Relaxed structures from a DFT study of the aqueous cleavage of the Si-O bond of Si(OH)3-OGa(OH)2(H2O) (a cluster model of a silicate of Ga) by acid hydrolysis with H3O⁺; 3 further explicit waters

They can include metastable forms and fragments. Learned potentials proposed many of the starting structures.

The reactants' complex (1 Ga, 16 H, 11 O and 1 Si atoms, charge +1, singlet), relaxed in B3LYP-D4 in a continuum of water:
29
pbc="F F F"
O -1.858 0.835 2.958
Ga -1.004 0.394 1.399
O -1.753 1.029 -0.32
O 0.121 2.132 1.393
O 0.514 -0.62 1.213
Si 1.392 -1.367 0.107
O 2.819 -0.527 0.025
O 0.672 -1.417 -1.374
O 1.656 -2.953 0.417
O 2.078 2.094 -0.419
O -1.933 -2.363 -1.112
O 0.143 1.196 -2.095
O -2.228 -1.254 1.254
H -1.501 1.649 3.341
H -2.449 0.459 -0.688
H -0.395 2.948 1.287
H 0.864 2.174 0.725
H 2.742 2.8 -0.454
H 0.499 -0.541 -1.793
H -1 -2.118 -1.311
H 2.563 1.25 -0.258
H 2.011 -3.206 1.282
H 0.887 1.694 -1.675
H -1.956 -3.332 -1.133
H -2.18 -1.732 0.367
H -1.065 1.156 -1.054
H 0 1.577 -2.975
H -3.166 -1.079 1.431
H 3.525 -0.881 -0.537

The products' complex (1 Ga, 16 H, 11 O and 1 Si atoms, charge +1, singlet), relaxed in B3LYP-D4 in a continuum of water:
29
pbc="F F F"
O 1.733 1.087 0.539
Ga 0.74 1.79 -0.962
O 1.012 3.575 -1.131
O -1.104 1.56 -0.496
O 1.003 0.547 -2.293
Si 0.259 -2.37 -0.081
O -0.956 -2.064 0.982
O 0.005 -1.738 -1.551
O 1.59 -1.614 0.528
O -2.337 -0.233 -1.912
O 0.39 -3.993 -0.149
O 0.772 1.683 2.852
O -1.493 0.505 1.871
H 1.408 1.382 1.462
H 1.939 3.785 -1.32
H -1.607 0.915 -1.102
H -1.274 1.227 0.442
H -1.777 -2.58 0.931
H 0.47 -0.892 -1.855
H 1.974 -1.936 1.359
H 1.913 0.538 -2.628
H -1.635 -0.92 -1.903
H -2.466 -0.009 -2.847
H 0.912 -4.401 -0.856
H 1.749 0.092 0.55
H 0.638 2.633 2.996
H -0.124 1.312 2.671
H -1.348 -0.447 1.657
H -2.386 0.567 2.246

An intermediate (1 Ga, 16 H, 11 O and 1 Si atoms, charge +1, singlet), relaxed in B3LYP-D4 in a continuum of water:
29
pbc="F F F"
O 2.196 1.165 2.328
Ga 1.157 -0.093 1.535
O 1.563 -1.862 1.776
O -0.654 -0.068 2.274
O 0.824 0.225 -0.311
Si -0.037 1.608 -0.987
O 0.929 1.804 -2.311
O 0.264 2.477 0.385
O -1.507 0.906 -1.183
O -0.174 -3.215 0.241
O 0.99 -1.872 -1.807
O -2.029 -1.273 0.459
O -0.981 3.234 -1.791
H 1.946 2.035 1.978
H 2.489 -2.066 1.573
H -1.319 -0.519 1.647
H -1.002 0.814 2.493
H 1.737 1.269 -2.314
H -0.132 3.354 0.486
H -1.676 0.082 -0.672
H 0.902 -0.596 -0.913
H -0.272 -4.157 0.447
H 0.497 -2.844 0.877
H 0.433 -1.788 -2.597
H 0.53 -2.524 -1.224
H -1.474 -2.09 0.345
H -2.942 -1.569 0.599
H -0.449 4.031 -1.959
H -1.807 3.53 -1.371

An intermediate (1 Ga, 16 H, 11 O and 1 Si atoms, charge +1, singlet), relaxed in B3LYP-D4 in a continuum of water:
29
pbc="F F F"
O 1.518 -0.676 -1.851
Ga 0.18 -1.652 -0.837
O -0.331 -3.353 -1.271
O 1.726 -2.208 0.403
O -0.545 -0.599 0.585
Si 0.015 0.781 1.744
O -0.376 1.852 0.49
O 1.503 -0.009 1.714
O -1.209 0.231 2.741
O 0.996 1.803 -1.894
O -1.19 -0.902 -2.131
O 0.535 2.089 2.741
O -2.354 1.289 -1.33
H 1.33 0.34 -1.928
H 0.203 -4.025 -0.823
H 1.542 -3.003 0.929
H 1.796 -1.438 1.048
H -0.31 2.78 0.767
H 2.225 0.467 2.149
H -1.367 0.8 3.508
H 0.485 1.878 -1.051
H -1.692 -0.073 -1.835
H 0.366 2.025 -2.598
H 2.428 -0.782 -1.527
H -1.85 -1.553 -2.42
H -1.514 -0.618 0.546
H 0.828 1.858 3.633
H -1.734 1.558 -0.611
H -3.207 1.139 -0.893
